Relaxed crystal structures

Sr2O(CN2) (Pnma), relaxed in r2SCAN:
{"group": "Pnma", "cell": {"a": 10.606, "b": 3.875, "c": 9.911}, "sites": [["Sr", "4c", 0.139, 0.25, 0.9953], ["Sr", "4c", 0.9352, 0.25, 0.3386], ["O", "4c", 0.9441, 0.25, 0.1123], ["C", "4c", 0.8233, 0.25, 0.7221], ["N", "4c", 0.7498, 0.25, 0.8185], ["N", "4c", 0.893, 0.25, 0.6217]]}
